Relaxed structures from a DFT study of the gas-phase oxidative addition RhCl(PF3)2 + HI → RhHClI(PF3)2

They can include metastable forms and fragments. Learned potentials proposed many of the starting structures.

A free molecule (1 Cl, 6 F, 1 H, 1 I, 2 P and 1 Rh atoms, singlet), relaxed in ωB97X-D3(BJ):
12
pbc="F F F"
Rh 0.684 0.146 0.541
Cl 2.482 1.597 0.388
F 0.149 2.576 -1.486
P 0.315 1.046 -1.425
F -0.963 0.633 -2.207
F 1.37 0.807 -2.525
F -1.829 -1.345 1.894
P -0.846 -1.379 0.707
F -0.409 -2.86 0.709
F -1.888 -1.44 -0.448
H -0.438 1.029 1.004
I 1.373 -0.808 2.848
